Relaxed structures from a DFT study of an adlayer of SiCl on Cu(111)

They can include metastable forms and reference structures, such as a clean host or a free molecule. Learned potentials proposed many of the starting structures, and made any amorphous part.

A slab (ClCu64Si), relaxed in rev-vdW-DF2 with the first 32 atoms held:
66
Lattice="10.2041 0 0 -5.102 8.837 0 0 0 22.5" pbc="T T F"
Cu 1.276 0.736 6
Cu 3.826 0.736 6
Cu 6.378 0.736 6
Cu 8.929 0.736 6
Cu 0 2.946 6
Cu 2.551 2.946 6
Cu 5.102 2.946 6
Cu 7.653 2.946 6
Cu -1.276 5.155 6
Cu 1.275 5.155 6
Cu 3.826 5.155 6
Cu 6.378 5.155 6
Cu -2.551 7.364 6
Cu 0 7.364 6
Cu 2.551 7.364 6
Cu 5.102 7.364 6
Cu 0 0 8.083
Cu 2.551 0 8.083
Cu 5.102 0 8.083
Cu 7.653 0 8.083
Cu -1.276 2.209 8.083
Cu 1.275 2.209 8.083
Cu 3.826 2.209 8.083
Cu 6.378 2.209 8.083
Cu -2.551 4.418 8.083
Cu 0 4.418 8.083
Cu 2.551 4.418 8.083
Cu 5.102 4.418 8.083
Cu -3.827 6.628 8.083
Cu -1.276 6.628 8.083
Cu 1.276 6.628 8.083
Cu 3.826 6.628 8.083
Cu -0.032 1.497 10.145
Cu 2.517 1.492 10.147
Cu 5.072 1.49 10.143
Cu 1.242 3.701 10.144
Cu 3.793 3.701 10.147
Cu 2.514 5.906 10.144
Cu 3.786 8.124 10.148
Cu 7.622 1.484 10.151
Cu -1.311 3.698 10.163
Cu 6.351 3.694 10.159
Cu -2.583 5.91 10.156
Cu -0.031 5.914 10.164
Cu 5.066 5.917 10.161
Cu -3.866 8.119 10.161
Cu -1.299 8.118 10.159
Cu 1.251 8.122 10.151
Cu 1.254 0.764 12.216
Cu 3.765 0.765 12.215
Cu 6.263 0.804 12.224
Cu 8.961 0.808 12.22
Cu -0.026 2.987 12.218
Cu 2.509 2.97 12.217
Cu 5.047 2.985 12.215
Cu 7.614 2.969 12.245
Cu -1.321 5.182 12.22
Cu 1.226 5.155 12.218
Cu 3.792 5.159 12.216
Cu 6.34 5.179 12.219
Cu 2.507 7.297 12.217
Cu -2.59 7.385 12.219
Cu -0.038 7.387 12.246
Cu 5.056 7.391 12.245
Si 7.613 0.016 13.86
Cl 7.605 0.015 15.921

A slab (ClCu64Si), relaxed in rev-vdW-DF2 with the first 32 atoms held:
66
Lattice="10.2041 0 0 -5.102 8.837 0 0 0 22.5" pbc="T T F"
Cu 1.276 0.736 6
Cu 3.826 0.736 6
Cu 6.378 0.736 6
Cu 8.929 0.736 6
Cu 0 2.946 6
Cu 2.551 2.946 6
Cu 5.102 2.946 6
Cu 7.653 2.946 6
Cu -1.276 5.155 6
Cu 1.275 5.155 6
Cu 3.826 5.155 6
Cu 6.378 5.155 6
Cu -2.551 7.364 6
Cu 0 7.364 6
Cu 2.551 7.364 6
Cu 5.102 7.364 6
Cu 0 0 8.083
Cu 2.551 0 8.083
Cu 5.102 0 8.083
Cu 7.653 0 8.083
Cu -1.276 2.209 8.083
Cu 1.275 2.209 8.083
Cu 3.826 2.209 8.083
Cu 6.378 2.209 8.083
Cu -2.551 4.418 8.083
Cu 0 4.418 8.083
Cu 2.551 4.418 8.083
Cu 5.102 4.418 8.083
Cu -3.827 6.628 8.083
Cu -1.276 6.628 8.083
Cu 1.276 6.628 8.083
Cu 3.826 6.628 8.083
Cu 5.062 1.496 10.148
Cu -1.309 3.701 10.147
Cu 1.245 3.7 10.144
Cu 6.346 3.706 10.145
Cu -2.585 5.911 10.144
Cu -0.034 5.91 10.147
Cu -1.312 8.115 10.144
Cu -0.024 1.49 10.159
Cu 2.526 1.494 10.151
Cu 7.613 1.491 10.161
Cu 3.796 3.693 10.151
Cu 2.524 5.904 10.159
Cu 5.067 5.907 10.164
Cu -3.858 8.123 10.164
Cu 1.24 8.126 10.161
Cu 3.795 8.119 10.156
Cu 3.781 0.67 12.216
Cu 1.236 0.759 12.246
Cu 6.33 0.764 12.246
Cu 8.888 0.757 12.22
Cu -0.062 2.974 12.216
Cu 2.436 3.012 12.225
Cu 5.136 3.019 12.219
Cu 7.631 2.974 12.216
Cu -1.318 5.179 12.217
Cu 1.22 5.194 12.216
Cu 3.787 5.177 12.246
Cu 6.352 5.197 12.218
Cu -2.601 7.365 12.218
Cu -0.035 7.368 12.216
Cu 2.513 7.388 12.219
Cu 5.056 7.391 12.22
Si 3.791 2.226 13.859
Cl 3.79 2.217 15.92

A slab (ClCu64Si), relaxed in rev-vdW-DF2 with the first 32 atoms held:
66
Lattice="10.2041 0 0 -5.102 8.837 0 0 0 22.5" pbc="T T F"
Cu 1.276 0.736 6
Cu 3.826 0.736 6
Cu 6.378 0.736 6
Cu 8.929 0.736 6
Cu 0 2.946 6
Cu 2.551 2.946 6
Cu 5.102 2.946 6
Cu 7.653 2.946 6
Cu -1.276 5.155 6
Cu 1.275 5.155 6
Cu 3.826 5.155 6
Cu 6.378 5.155 6
Cu -2.551 7.364 6
Cu 0 7.364 6
Cu 2.551 7.364 6
Cu 5.102 7.364 6
Cu 0 0 8.083
Cu 2.551 0 8.083
Cu 5.102 0 8.083
Cu 7.653 0 8.083
Cu -1.276 2.209 8.083
Cu 1.275 2.209 8.083
Cu 3.826 2.209 8.083
Cu 6.378 2.209 8.083
Cu -2.551 4.418 8.083
Cu 0 4.418 8.083
Cu 2.551 4.418 8.083
Cu 5.102 4.418 8.083
Cu -3.827 6.628 8.083
Cu -1.276 6.628 8.083
Cu 1.276 6.628 8.083
Cu 3.826 6.628 8.083
Cu 2.519 5.91 10.135
Cu -0.03 1.49 10.154
Cu 2.516 1.498 10.158
Cu 5.066 1.489 10.15
Cu 7.621 1.49 10.157
Cu -1.307 3.701 10.157
Cu 1.243 3.7 10.155
Cu 3.79 3.704 10.15
Cu 6.342 3.702 10.153
Cu -2.584 5.915 10.15
Cu -0.027 5.91 10.15
Cu 5.064 5.912 10.15
Cu -3.866 8.118 10.158
Cu -1.302 8.116 10.159
Cu 1.246 8.114 10.15
Cu 3.795 8.119 10.155
Cu 1.237 0.758 12.218
Cu 3.781 0.76 12.217
Cu 6.325 0.782 12.218
Cu 8.895 0.785 12.219
Cu -0.059 2.95 12.219
Cu 2.506 2.971 12.24
Cu 5.072 2.954 12.217
Cu 7.61 2.971 12.225
Cu 1.149 5.124 12.224
Cu 3.857 5.137 12.219
Cu -1.341 5.178 12.219
Cu 6.355 5.177 12.217
Cu -2.594 7.391 12.217
Cu -0.036 7.385 12.243
Cu 5.057 7.39 12.24
Cu 2.514 7.489 12.224
Si 2.499 5.922 13.854
Cl 2.516 5.914 15.914

A slab (Cl2Cu64Si2), relaxed in rev-vdW-DF2 with the first 32 atoms held:
68
Lattice="10.2041 0 0 -5.102 8.837 0 0 0 22.5" pbc="T T F"
Cu 1.276 0.736 6
Cu 3.826 0.736 6
Cu 6.378 0.736 6
Cu 8.929 0.736 6
Cu 0 2.946 6
Cu 2.551 2.946 6
Cu 5.102 2.946 6
Cu 7.653 2.946 6
Cu -1.276 5.155 6
Cu 1.275 5.155 6
Cu 3.826 5.155 6
Cu 6.378 5.155 6
Cu -2.551 7.364 6
Cu 0 7.364 6
Cu 2.551 7.364 6
Cu 5.102 7.364 6
Cu 0 0 8.083
Cu 2.551 0 8.083
Cu 5.102 0 8.083
Cu 7.653 0 8.083
Cu -1.276 2.209 8.083
Cu 1.275 2.209 8.083
Cu 3.826 2.209 8.083
Cu 6.378 2.209 8.083
Cu -2.551 4.418 8.083
Cu 0 4.418 8.083
Cu 2.551 4.418 8.083
Cu 5.102 4.418 8.083
Cu -3.827 6.628 8.083
Cu -1.276 6.628 8.083
Cu 1.276 6.628 8.083
Cu 3.826 6.628 8.083
Cu 1.25 3.699 10.141
Cu 6.342 3.696 10.139
Cu 2.515 5.915 10.132
Cu 5.079 5.913 10.134
Cu -1.308 8.113 10.144
Cu 1.239 8.116 10.148
Cu -0.023 1.497 10.159
Cu 2.519 1.492 10.152
Cu 5.064 1.498 10.152
Cu 7.615 1.494 10.159
Cu -1.305 3.698 10.165
Cu 3.796 3.713 10.194
Cu -2.596 5.898 10.167
Cu -0.017 5.894 10.167
Cu -3.854 8.112 10.15
Cu 3.8 8.117 10.161
Cu 1.228 0.743 12.213
Cu 3.782 0.727 12.215
Cu 6.336 0.746 12.221
Cu 8.887 0.769 12.22
Cu 2.476 2.885 12.237
Cu 5.093 2.898 12.242
Cu -0.049 2.961 12.231
Cu 7.617 2.966 12.235
Cu -1.315 5.174 12.218
Cu 3.783 5.373 12.193
Cu -2.584 7.376 12.216
Cu -0.048 7.377 12.218
Cu 2.482 7.441 12.225
Cu 5.089 7.438 12.225
Cu 1.256 5.167 12.264
Cu 6.325 5.179 12.255
Si 2.633 4.317 14.039
Si 4.991 4.35 14.041
Cl 1.742 4.617 15.891
Cl 5.868 4.655 15.897

A slab (Cl2Cu64Si2), relaxed in rev-vdW-DF2 with the first 32 atoms held:
68
Lattice="10.2041 0 0 -5.102 8.837 0 0 0 22.5" pbc="T T F"
Cu 1.276 0.736 6
Cu 3.826 0.736 6
Cu 6.378 0.736 6
Cu 8.929 0.736 6
Cu 0 2.946 6
Cu 2.551 2.946 6
Cu 5.102 2.946 6
Cu 7.653 2.946 6
Cu -1.276 5.155 6
Cu 1.275 5.155 6
Cu 3.826 5.155 6
Cu 6.378 5.155 6
Cu -2.551 7.364 6
Cu 0 7.364 6
Cu 2.551 7.364 6
Cu 5.102 7.364 6
Cu 0 0 8.083
Cu 2.551 0 8.083
Cu 5.102 0 8.083
Cu 7.653 0 8.083
Cu -1.276 2.209 8.083
Cu 1.275 2.209 8.083
Cu 3.826 2.209 8.083
Cu 6.378 2.209 8.083
Cu -2.551 4.418 8.083
Cu 0 4.418 8.083
Cu 2.551 4.418 8.083
Cu 5.102 4.418 8.083
Cu -3.827 6.628 8.083
Cu -1.276 6.628 8.083
Cu 1.276 6.628 8.083
Cu 3.826 6.628 8.083
Cu -0.032 1.493 10.142
Cu 2.518 1.485 10.132
Cu -1.3 3.702 10.148
Cu 3.8 3.704 10.132
Cu 6.345 3.709 10.147
Cu -2.593 5.916 10.146
Cu -0.03 5.902 10.148
Cu 2.517 5.909 10.143
Cu -1.315 8.115 10.147
Cu 5.066 1.494 10.159
Cu 7.629 1.495 10.158
Cu 1.255 3.694 10.195
Cu 5.05 5.909 10.165
Cu -3.868 8.136 10.165
Cu 1.244 8.111 10.158
Cu 3.792 8.121 10.171
Cu 3.814 0.712 12.221
Cu 6.348 0.753 12.224
Cu 8.879 0.756 12.235
Cu 2.672 2.875 12.189
Cu -0.123 2.982 12.235
Cu 5.117 2.968 12.221
Cu 7.596 2.976 12.225
Cu -1.348 5.197 12.212
Cu 1.183 5.243 12.236
Cu 6.326 5.19 12.219
Cu -2.608 7.391 12.219
Cu -0.055 7.398 12.225
Cu 2.509 7.397 12.235
Cu 5.057 7.39 12.211
Cu 1.23 0.765 12.26
Cu 3.778 5.18 12.26
Si 1.188 2.355 14.027
Si 2.383 4.421 14.027
Cl 1.016 1.508 15.915
Cl 3.031 4.991 15.915

A slab (Cl2Cu64Si2), relaxed in rev-vdW-DF2 with the first 32 atoms held:
68
Lattice="10.2041 0 0 -5.102 8.837 0 0 0 22.5" pbc="T T F"
Cu 1.276 0.736 6
Cu 3.826 0.736 6
Cu 6.378 0.736 6
Cu 8.929 0.736 6
Cu 0 2.946 6
Cu 2.551 2.946 6
Cu 5.102 2.946 6
Cu 7.653 2.946 6
Cu -1.276 5.155 6
Cu 1.275 5.155 6
Cu 3.826 5.155 6
Cu 6.378 5.155 6
Cu -2.551 7.364 6
Cu 0 7.364 6
Cu 2.551 7.364 6
Cu 5.102 7.364 6
Cu 0 0 8.083
Cu 2.551 0 8.083
Cu 5.102 0 8.083
Cu 7.653 0 8.083
Cu -1.276 2.209 8.083
Cu 1.275 2.209 8.083
Cu 3.826 2.209 8.083
Cu 6.378 2.209 8.083
Cu -2.551 4.418 8.083
Cu 0 4.418 8.083
Cu 2.551 4.418 8.083
Cu 5.102 4.418 8.083
Cu -3.827 6.628 8.083
Cu -1.276 6.628 8.083
Cu 1.276 6.628 8.083
Cu 3.826 6.628 8.083
Cu -0.03 1.493 10.139
Cu 7.619 1.473 10.15
Cu 1.249 3.692 10.14
Cu 3.794 3.692 10.14
Cu -2.589 5.925 10.148
Cu -0.055 5.925 10.121
Cu 5.084 5.928 10.129
Cu 2.516 1.519 10.178
Cu 5.079 1.479 10.158
Cu -1.308 3.696 10.168
Cu 6.347 3.693 10.164
Cu 2.518 5.897 10.159
Cu -3.874 8.132 10.161
Cu -1.309 8.133 10.16
Cu 1.265 8.091 10.192
Cu 3.768 8.099 10.184
Cu 1.021 5.154 12.142
Cu 1.262 0.789 12.224
Cu 3.762 0.789 12.231
Cu 8.969 0.807 12.188
Cu 5.077 2.949 12.239
Cu -0.053 2.963 12.216
Cu -1.389 5.189 12.221
Cu 3.977 5.154 12.156
Cu 6.387 5.181 12.225
Cu -2.609 7.412 12.23
Cu -0.087 7.402 12.243
Cu 6.289 0.756 12.255
Cu 7.616 2.947 12.254
Cu 2.498 3.045 12.329
Cu 5.063 7.417 12.261
Cu 2.482 7.158 12.422
Si 2.486 5.031 13.809
Si 7.729 0.043 13.886
Cl 7.791 0.165 15.94
Cl 2.466 5.021 15.87

A slab (Cl3Cu64Si3), relaxed in rev-vdW-DF2 with the first 32 atoms held:
70
Lattice="10.2041 0 0 -5.102 8.837 0 0 0 22.5" pbc="T T F"
Cu 1.276 0.736 6
Cu 3.826 0.736 6
Cu 6.378 0.736 6
Cu 8.929 0.736 6
Cu 0 2.946 6
Cu 2.551 2.946 6
Cu 5.102 2.946 6
Cu 7.653 2.946 6
Cu -1.276 5.155 6
Cu 1.275 5.155 6
Cu 3.826 5.155 6
Cu 6.378 5.155 6
Cu -2.551 7.364 6
Cu 0 7.364 6
Cu 2.551 7.364 6
Cu 5.102 7.364 6
Cu 0 0 8.083
Cu 2.551 0 8.083
Cu 5.102 0 8.083
Cu 7.653 0 8.083
Cu -1.276 2.209 8.083
Cu 1.275 2.209 8.083
Cu 3.826 2.209 8.083
Cu 6.378 2.209 8.083
Cu -2.551 4.418 8.083
Cu 0 4.418 8.083
Cu 2.551 4.418 8.083
Cu 5.102 4.418 8.083
Cu -3.827 6.628 8.083
Cu -1.276 6.628 8.083
Cu 1.276 6.628 8.083
Cu 3.826 6.628 8.083
Cu -0.027 1.49 10.14
Cu 2.524 1.488 10.144
Cu 7.63 1.494 10.139
Cu -1.312 3.703 10.147
Cu 1.248 3.698 10.14
Cu -0.029 5.902 10.139
Cu 5.075 1.477 10.168
Cu 3.808 3.692 10.162
Cu 6.342 3.693 10.159
Cu -2.578 5.917 10.159
Cu 2.519 5.917 10.163
Cu 5.076 5.907 10.159
Cu -3.844 8.113 10.162
Cu -1.292 8.122 10.168
Cu 1.233 8.125 10.163
Cu 3.788 8.116 10.163
Cu 1.196 0.765 12.22
Cu 3.682 0.821 12.244
Cu 6.449 0.82 12.233
Cu 8.929 0.769 12.212
Cu -0.045 2.972 12.207
Cu 2.487 3.001 12.22
Cu 7.628 3.005 12.214
Cu -1.338 5.148 12.214
Cu 1.248 5.139 12.212
Cu 3.794 5.184 12.223
Cu 6.329 5.183 12.21
Cu -0.035 7.261 12.234
Cu 5.061 7.379 12.223
Cu 5.063 2.988 12.266
Cu -2.607 7.377 12.265
Cu 2.513 7.387 12.262
Si 5.063 1.453 14.075
Si -1.276 8.143 14.074
Si 1.169 8.166 14.091
Cl 4.999 2.43 15.903
Cl 2.078 7.645 15.878
Cl -2.149 7.701 15.901

A slab (Cl3Cu64Si3), relaxed in rev-vdW-DF2 with the first 32 atoms held:
70
Lattice="10.2041 0 0 -5.102 8.837 0 0 0 22.5" pbc="T T F"
Cu 1.276 0.736 6
Cu 3.826 0.736 6
Cu 6.378 0.736 6
Cu 8.929 0.736 6
Cu 0 2.946 6
Cu 2.551 2.946 6
Cu 5.102 2.946 6
Cu 7.653 2.946 6
Cu -1.276 5.155 6
Cu 1.275 5.155 6
Cu 3.826 5.155 6
Cu 6.378 5.155 6
Cu -2.551 7.364 6
Cu 0 7.364 6
Cu 2.551 7.364 6
Cu 5.102 7.364 6
Cu 0 0 8.083
Cu 2.551 0 8.083
Cu 5.102 0 8.083
Cu 7.653 0 8.083
Cu -1.276 2.209 8.083
Cu 1.275 2.209 8.083
Cu 3.826 2.209 8.083
Cu 6.378 2.209 8.083
Cu -2.551 4.418 8.083
Cu 0 4.418 8.083
Cu 2.551 4.418 8.083
Cu 5.102 4.418 8.083
Cu -3.827 6.628 8.083
Cu -1.276 6.628 8.083
Cu 1.276 6.628 8.083
Cu 3.826 6.628 8.083
Cu -0.019 1.483 10.142
Cu 7.648 1.505 10.129
Cu -1.282 3.691 10.146
Cu 3.804 3.705 10.132
Cu -2.587 5.911 10.149
Cu -0.026 5.875 10.131
Cu -1.318 8.119 10.145
Cu 1.228 8.118 10.146
Cu 2.543 1.465 10.15
Cu 5.065 1.49 10.171
Cu 1.271 3.684 10.19
Cu 6.348 3.708 10.154
Cu 2.51 5.931 10.169
Cu 5.041 5.909 10.172
Cu -3.876 8.127 10.166
Cu 3.764 8.118 10.191
Cu 8.913 0.778 12.245
Cu 6.444 0.931 12.177
Cu 2.692 2.841 12.188
Cu -0.089 2.975 12.244
Cu 5.116 3.014 12.249
Cu 7.625 3.036 12.219
Cu -1.381 5.148 12.212
Cu 6.299 5.211 12.225
Cu -0.173 7.238 12.163
Cu -2.653 7.382 12.227
Cu 5.014 7.395 12.222
Cu 1.253 0.754 12.261
Cu 1.194 5.197 12.254
Cu 3.746 5.194 12.281
Cu 3.897 0.668 12.378
Cu 2.417 7.456 12.358
Si 0.616 8.485 13.823
Si 1.211 2.309 14.052
Si 2.398 4.343 14.054
Cl 1.046 1.374 15.901
Cl 3.046 4.984 15.92
Cl 0.575 8.392 15.877

A slab (Cl4Cu64Si4), relaxed in rev-vdW-DF2 with the first 32 atoms held:
72
Lattice="10.2041 0 0 -5.102 8.837 0 0 0 22.5" pbc="T T F"
Cu 1.276 0.736 6
Cu 3.826 0.736 6
Cu 6.378 0.736 6
Cu 8.929 0.736 6
Cu 0 2.946 6
Cu 2.551 2.946 6
Cu 5.102 2.946 6
Cu 7.653 2.946 6
Cu -1.276 5.155 6
Cu 1.275 5.155 6
Cu 3.826 5.155 6
Cu 6.378 5.155 6
Cu -2.551 7.364 6
Cu 0 7.364 6
Cu 2.551 7.364 6
Cu 5.102 7.364 6
Cu 0 0 8.083
Cu 2.551 0 8.083
Cu 5.102 0 8.083
Cu 7.653 0 8.083
Cu -1.276 2.209 8.083
Cu 1.275 2.209 8.083
Cu 3.826 2.209 8.083
Cu 6.378 2.209 8.083
Cu -2.551 4.418 8.083
Cu 0 4.418 8.083
Cu 2.551 4.418 8.083
Cu 5.102 4.418 8.083
Cu -3.827 6.628 8.083
Cu -1.276 6.628 8.083
Cu 1.276 6.628 8.083
Cu 3.826 6.628 8.083
Cu 5.07 1.488 10.144
Cu 7.63 1.503 10.138
Cu 3.782 3.704 10.117
Cu 6.366 3.701 10.145
Cu 2.515 5.901 10.148
Cu 1.248 8.096 10.117
Cu -0.029 1.488 10.164
Cu 2.525 1.478 10.171
Cu -1.306 3.695 10.161
Cu 1.251 3.687 10.161
Cu -2.577 5.914 10.164
Cu -0.04 5.915 10.163
Cu 5.081 5.894 10.172
Cu -3.859 8.111 10.164
Cu -1.303 8.132 10.172
Cu 3.79 8.126 10.169
Cu 6.362 0.687 12.121
Cu 5.018 3.028 12.129
Cu 1.205 0.739 12.23
Cu -0.023 2.975 12.228
Cu -1.306 5.186 12.218
Cu 1.229 5.172 12.217
Cu 3.76 5.199 12.217
Cu -2.615 7.365 12.221
Cu 2.516 7.351 12.216
Cu 5.054 7.379 12.228
Cu 3.729 0.733 12.317
Cu 8.882 0.766 12.28
Cu 2.501 2.951 12.284
Cu 7.654 2.981 12.298
Cu 6.345 5.163 12.287
Cu -0.059 7.383 12.281
Si 5.236 0.199 14.179
Si 7.378 1.435 14.165
Si 4.031 2.275 14.171
Si 6.177 3.507 14.178
Cl 8.585 0.903 15.772
Cl 2.821 2.814 15.772
Cl 6.354 4.841 15.763
Cl -0.033 7.691 15.757

A slab (Cl4Cu64Si4), relaxed in rev-vdW-DF2 with the first 32 atoms held:
72
Lattice="10.2041 0 0 -5.102 8.837 0 0 0 22.5" pbc="T T F"
Cu 1.276 0.736 6
Cu 3.826 0.736 6
Cu 6.378 0.736 6
Cu 8.929 0.736 6
Cu 0 2.946 6
Cu 2.551 2.946 6
Cu 5.102 2.946 6
Cu 7.653 2.946 6
Cu -1.276 5.155 6
Cu 1.275 5.155 6
Cu 3.826 5.155 6
Cu 6.378 5.155 6
Cu -2.551 7.364 6
Cu 0 7.364 6
Cu 2.551 7.364 6
Cu 5.102 7.364 6
Cu 0 0 8.083
Cu 2.551 0 8.083
Cu 5.102 0 8.083
Cu 7.653 0 8.083
Cu -1.276 2.209 8.083
Cu 1.275 2.209 8.083
Cu 3.826 2.209 8.083
Cu 6.378 2.209 8.083
Cu -2.551 4.418 8.083
Cu 0 4.418 8.083
Cu 2.551 4.418 8.083
Cu 5.102 4.418 8.083
Cu -3.827 6.628 8.083
Cu -1.276 6.628 8.083
Cu 1.276 6.628 8.083
Cu 3.826 6.628 8.083
Cu -0.024 1.487 10.14
Cu 2.532 1.484 10.145
Cu 7.627 1.488 10.139
Cu -1.312 3.704 10.146
Cu 1.252 3.696 10.14
Cu -0.026 5.906 10.139
Cu 5.074 5.907 10.128
Cu 5.079 1.477 10.182
Cu 3.811 3.687 10.161
Cu 6.339 3.694 10.161
Cu -2.581 5.918 10.161
Cu 2.526 5.916 10.166
Cu -3.838 8.111 10.161
Cu -1.291 8.118 10.182
Cu 1.245 8.118 10.185
Cu 3.792 8.11 10.165
Cu 1.204 0.798 12.219
Cu 6.454 0.813 12.247
Cu 8.924 0.796 12.219
Cu -0.05 2.974 12.217
Cu 2.462 2.975 12.219
Cu 7.637 2.992 12.215
Cu -1.323 5.146 12.216
Cu 1.223 5.129 12.219
Cu 3.713 5.117 12.208
Cu 6.374 5.156 12.219
Cu -0.025 7.26 12.248
Cu 5.079 7.482 12.208
Cu 3.68 0.817 12.257
Cu 5.06 2.987 12.307
Cu -2.607 7.378 12.308
Cu 2.539 7.372 12.336
Si 4.987 5.958 13.861
Si 5.063 1.445 14.089
Si -1.266 8.14 14.092
Si 1.165 8.169 14.116
Cl 5.065 5.912 15.905
Cl 5 2.332 15.958
Cl -2.059 7.73 15.96
Cl 1.966 7.717 15.971

A slab (Cl4Cu64Si4), relaxed in rev-vdW-DF2 with the first 32 atoms held:
72
Lattice="10.2041 0 0 -5.102 8.837 0 0 0 22.5" pbc="T T F"
Cu 1.276 0.736 6
Cu 3.826 0.736 6
Cu 6.378 0.736 6
Cu 8.929 0.736 6
Cu 0 2.946 6
Cu 2.551 2.946 6
Cu 5.102 2.946 6
Cu 7.653 2.946 6
Cu -1.276 5.155 6
Cu 1.275 5.155 6
Cu 3.826 5.155 6
Cu 6.378 5.155 6
Cu -2.551 7.364 6
Cu 0 7.364 6
Cu 2.551 7.364 6
Cu 5.102 7.364 6
Cu 0 0 8.083
Cu 2.551 0 8.083
Cu 5.102 0 8.083
Cu 7.653 0 8.083
Cu -1.276 2.209 8.083
Cu 1.275 2.209 8.083
Cu 3.826 2.209 8.083
Cu 6.378 2.209 8.083
Cu -2.551 4.418 8.083
Cu 0 4.418 8.083
Cu 2.551 4.418 8.083
Cu 5.102 4.418 8.083
Cu -3.827 6.628 8.083
Cu -1.276 6.628 8.083
Cu 1.276 6.628 8.083
Cu 3.826 6.628 8.083
Cu -0.021 1.492 10.131
Cu 7.64 1.492 10.148
Cu -1.318 3.707 10.131
Cu 1.249 3.691 10.131
Cu -0.023 5.893 10.148
Cu 5.075 5.907 10.15
Cu 2.523 1.489 10.168
Cu 5.07 1.476 10.178
Cu 3.809 3.692 10.161
Cu 6.337 3.692 10.159
Cu -2.58 5.922 10.159
Cu 2.519 5.906 10.168
Cu -3.844 8.11 10.161
Cu -1.294 8.127 10.179
Cu 1.239 8.122 10.16
Cu 3.798 8.121 10.168
Cu 1.187 0.689 12.224
Cu 6.45 0.809 12.234
Cu -0.13 3.021 12.18
Cu 2.548 3.046 12.225
Cu 7.598 3.012 12.217
Cu -1.36 5.169 12.217
Cu 3.81 5.196 12.222
Cu 6.325 5.185 12.215
Cu -0.026 7.265 12.234
Cu 2.525 7.379 12.244
Cu 5.059 7.358 12.222
Cu 3.686 0.818 12.314
Cu 8.932 0.766 12.253
Cu 5.074 2.972 12.294
Cu 1.252 5.137 12.253
Cu -2.588 7.375 12.294
Si 1.158 2.276 13.858
Si 5.133 1.401 14.12
Si -1.197 8.109 14.12
Si 1.242 8.121 14.094
Cl 2.204 7.569 15.847
Cl 1.166 2.266 15.912
Cl 5.152 2.423 15.924
Cl -2.071 7.579 15.924

A slab (Cl4Cu64Si4), relaxed in rev-vdW-DF2 with the first 32 atoms held:
72
Lattice="10.2041 0 0 -5.102 8.837 0 0 0 22.5" pbc="T T F"
Cu 1.276 0.736 6
Cu 3.826 0.736 6
Cu 6.378 0.736 6
Cu 8.929 0.736 6
Cu 0 2.946 6
Cu 2.551 2.946 6
Cu 5.102 2.946 6
Cu 7.653 2.946 6
Cu -1.276 5.155 6
Cu 1.275 5.155 6
Cu 3.826 5.155 6
Cu 6.378 5.155 6
Cu -2.551 7.364 6
Cu 0 7.364 6
Cu 2.551 7.364 6
Cu 5.102 7.364 6
Cu 0 0 8.083
Cu 2.551 0 8.083
Cu 5.102 0 8.083
Cu 7.653 0 8.083
Cu -1.276 2.209 8.083
Cu 1.275 2.209 8.083
Cu 3.826 2.209 8.083
Cu 6.378 2.209 8.083
Cu -2.551 4.418 8.083
Cu 0 4.418 8.083
Cu 2.551 4.418 8.083
Cu 5.102 4.418 8.083
Cu -3.827 6.628 8.083
Cu -1.276 6.628 8.083
Cu 1.276 6.628 8.083
Cu 3.826 6.628 8.083
Cu 2.515 1.479 10.148
Cu 5.077 1.462 10.137
Cu 1.248 3.698 10.146
Cu -2.555 5.913 10.13
Cu 5.066 5.918 10.141
Cu -1.284 8.107 10.139
Cu 1.258 8.109 10.144
Cu -0.037 1.508 10.163
Cu 7.624 1.513 10.169
Cu -1.326 3.701 10.177
Cu 3.795 3.704 10.169
Cu 6.338 3.71 10.151
Cu -0.012 5.895 10.21
Cu 2.547 5.893 10.166
Cu -3.837 8.105 10.169
Cu 3.793 8.126 10.155
Cu 3.731 0.737 12.208
Cu 1.199 0.766 12.226
Cu 6.364 0.76 12.219
Cu 8.873 0.79 12.216
Cu 4.961 2.805 12.173
Cu 2.494 2.91 12.235
Cu 6.368 5.356 12.154
Cu 2.55 7.381 12.25
Cu 5.049 7.443 12.231
Cu -0.019 7.494 12.234
Cu -0.064 2.976 12.271
Cu 7.504 2.987 12.34
Cu -1.395 5.138 12.272
Cu 1.383 5.107 12.25
Cu -2.557 7.433 12.278
Cu 3.904 5.125 12.361
Si 5.741 4.039 13.827
Si 0.013 4.511 14.107
Si -1.171 6.638 14.123
Si 1.268 6.631 14.086
Cl 0.077 3.477 15.903
Cl 5.799 4.067 15.882
Cl 2.215 7.095 15.873
Cl -2.074 7.239 15.888
